Relaxed structures: Sr4BiSbBr2

In Sr4BiSbBr2, every Bi atom was replaced by N, P or As. Each began in the structure of Sr4BiSbBr2, and the atoms and the lattice relaxed within its symmetry.

Sr4BiSbBr2 (P21/m), relaxed in HSE06 (VASP):
{"group": "P2_1/m", "cell": {"a": 9.332, "b": 4.835, "c": 13.445, "beta": 92.92}, "sites": [["Bi", "2e", 0.1281, 0.25, 0.3748], ["Br", "2e", 0.1238, 0.25, 0.8768], ["Br", "2e", 0.373, 0.75, 0.6284], ["Sb", "2e", 0.3768, 0.75, 0.1242], ["Sr", "2e", 0.1088, 0.25, 0.6181], ["Sr", "2e", 0.1452, 0.25, 0.1311], ["Sr", "2e", 0.364, 0.75, 0.3642], ["Sr", "2e", 0.3917, 0.75, 0.8841]]}

Sr4BiSbBr2 (P21/m), relaxed in PBEsol (VASP):
{"group": "P2_1/m", "cell": {"a": 9.127, "b": 4.778, "c": 13.21, "beta": 93.77}, "sites": [["Bi", "2e", 0.1286, 0.25, 0.3752], ["Br", "2e", 0.1234, 0.25, 0.8766], ["Br", "2e", 0.3723, 0.75, 0.6278], ["Sb", "2e", 0.3772, 0.75, 0.1246], ["Sr", "2e", 0.1123, 0.25, 0.6205], ["Sr", "2e", 0.1418, 0.25, 0.1295], ["Sr", "2e", 0.3685, 0.75, 0.367], ["Sr", "2e", 0.3876, 0.75, 0.8822]]}

Sr4BiSbBr2 (P21/m), relaxed in r2SCAN (VASP):
{"group": "P2_1/m", "cell": {"a": 9.288, "b": 4.835, "c": 13.411, "beta": 93.33}, "sites": [["Bi", "2e", 0.128, 0.25, 0.375], ["Br", "2e", 0.1237, 0.25, 0.8766], ["Br", "2e", 0.3729, 0.75, 0.6279], ["Sb", "2e", 0.3768, 0.75, 0.1245], ["Sr", "2e", 0.1102, 0.25, 0.619], ["Sr", "2e", 0.1434, 0.25, 0.1306], ["Sr", "2e", 0.3653, 0.75, 0.3656], ["Sr", "2e", 0.39, 0.75, 0.8832]]}

Sr4SbNBr2 (P21/m), relaxed in PBEsol (VASP):
{"group": "P2_1/m", "cell": {"a": 8.917, "b": 4.287, "c": 12.803, "beta": 92.06}, "sites": [["Br", "2e", 0.1463, 0.25, 0.6633], ["Br", "2e", 0.3801, 0.75, 0.8829], ["N", "2e", 0.11, 0.25, 0.107], ["Sb", "2e", 0.3473, 0.75, 0.3691], ["Sr", "2e", 0.0883, 0.25, 0.9104], ["Sr", "2e", 0.1042, 0.25, 0.3064], ["Sr", "2e", 0.3102, 0.75, 0.1195], ["Sr", "2e", 0.3951, 0.75, 0.6203]]}

Sr4SbNBr2 (P21/m), relaxed in r2SCAN (VASP):
{"group": "P2_1/m", "cell": {"a": 9.001, "b": 4.348, "c": 12.964, "beta": 91.92}, "sites": [["Br", "2e", 0.1477, 0.25, 0.6658], ["Br", "2e", 0.3803, 0.75, 0.8843], ["N", "2e", 0.1099, 0.25, 0.1067], ["Sb", "2e", 0.3458, 0.75, 0.3689], ["Sr", "2e", 0.0885, 0.25, 0.9115], ["Sr", "2e", 0.104, 0.25, 0.3057], ["Sr", "2e", 0.31, 0.75, 0.12], ["Sr", "2e", 0.397, 0.75, 0.6196]]}

Sr4SbPBr2 (P21/m), relaxed in PBEsol (VASP):
{"group": "P2_1/m", "cell": {"a": 9.015, "b": 4.56, "c": 12.995, "beta": 91.58}, "sites": [["Br", "2e", 0.1396, 0.25, 0.8569], ["Br", "2e", 0.3807, 0.75, 0.6203], ["P", "2e", 0.117, 0.25, 0.3798], ["Sb", "2e", 0.3569, 0.75, 0.1242], ["Sr", "2e", 0.102, 0.25, 0.6078], ["Sr", "2e", 0.1171, 0.25, 0.1516], ["Sr", "2e", 0.336, 0.75, 0.3717], ["Sr", "2e", 0.397, 0.75, 0.8789]]}

Sr4SbPBr2 (P21/m), relaxed in r2SCAN (VASP):
{"group": "P2_1/m", "cell": {"a": 9.129, "b": 4.616, "c": 13.221, "beta": 91.43}, "sites": [["Br", "2e", 0.1405, 0.25, 0.8535], ["Br", "2e", 0.3806, 0.75, 0.6196], ["P", "2e", 0.1178, 0.25, 0.3805], ["Sb", "2e", 0.3563, 0.75, 0.1245], ["Sr", "2e", 0.1007, 0.25, 0.6066], ["Sr", "2e", 0.1181, 0.25, 0.1543], ["Sr", "2e", 0.336, 0.75, 0.3711], ["Sr", "2e", 0.3984, 0.75, 0.8803]]}

Sr4SbAsBr2 (P21/m), relaxed in PBEsol (VASP):
{"group": "P2_1/m", "cell": {"a": 9.048, "b": 4.614, "c": 13.002, "beta": 91.96}, "sites": [["As", "2e", 0.1189, 0.25, 0.378], ["Br", "2e", 0.1343, 0.25, 0.8639], ["Br", "2e", 0.3792, 0.75, 0.6215], ["Sb", "2e", 0.3629, 0.75, 0.1247], ["Sr", "2e", 0.1041, 0.25, 0.6111], ["Sr", "2e", 0.1238, 0.25, 0.1448], ["Sr", "2e", 0.3421, 0.75, 0.3711], ["Sr", "2e", 0.3942, 0.75, 0.8795]]}

Sr4SbAsBr2 (P21/m), relaxed in r2SCAN (VASP):
{"group": "P2_1/m", "cell": {"a": 9.176, "b": 4.668, "c": 13.208, "beta": 91.73}, "sites": [["As", "2e", 0.1196, 0.25, 0.3787], ["Br", "2e", 0.1342, 0.25, 0.8617], ["Br", "2e", 0.3787, 0.75, 0.6211], ["Sb", "2e", 0.3629, 0.75, 0.1252], ["Sr", "2e", 0.1022, 0.25, 0.61], ["Sr", "2e", 0.1257, 0.25, 0.1472], ["Sr", "2e", 0.3414, 0.75, 0.3707], ["Sr", "2e", 0.3953, 0.75, 0.8808]]}
